Relaxed crystal structures

Zn(NO3)2 (Pa-3), relaxed in HSE06:
{"group": "Pa-3", "cell": {"a": 7.553}, "sites": [["Zn", "4a", 0, 0, 0], ["N", "8c", 0.325, 0.325, 0.325], ["O", "24d", 0.2106, 0.3222, 0.4421]]}

SrZnO2 (I-42d), relaxed in HSE06:
{"group": "I-42d", "cell": {"a": 5.673, "c": 7.198}, "sites": [["Zn", "4a", 0, 0, 0], ["Sr", "4b", 0, 0, 0.5], ["O", "8d", 0.1881, 0.25, 0.125]]}

Zn(IO3)2 (Pa-3), relaxed in r2SCAN:
{"group": "Pa-3", "cell": {"a": 8.477}, "sites": [["Zn", "4a", 0, 0, 0], ["I", "8c", 0.2546, 0.2546, 0.2546], ["O", "24d", 0.1727, 0.3365, 0.4345]]}

PbZnO3 (R3c), relaxed in HSE06:
{"group": "R3c", "cell": {"a": 5.411, "c": 14.374}, "sites": [["Zn", "6a", 0, 0, 0.287], ["Pb", "6a", 0, 0, 0.0044], ["O", "18b", 0.0284, 0.3708, 0.0654]]}

BiZnO3 (R3), relaxed in HSE06:
{"group": "R3", "cell": {"a": 5.49, "c": 14.763}, "sites": [["Zn", "3a", 0, 0, 0.287], ["Zn", "3a", 0, 0, 0.7807], ["Bi", "3a", 0, 0, -0.0042], ["Bi", "3a", 0, 0, 0.506], ["O", "9b", 0.0139, 0.3457, 0.061], ["O", "9b", 0.6034, 0.9711, 0.5678]]}

Tl2ZnO4 (Fd-3m), relaxed in HSE06:
{"group": "Fd-3m", "origin": 2, "cell": {"a": 9.181}, "sites": [["Zn", "8a", 0.125, 0.125, 0.125], ["Tl", "16d", 0.5, 0.5, 0.5], ["O", "32e", 0.2533, 0.2533, 0.2533]]}
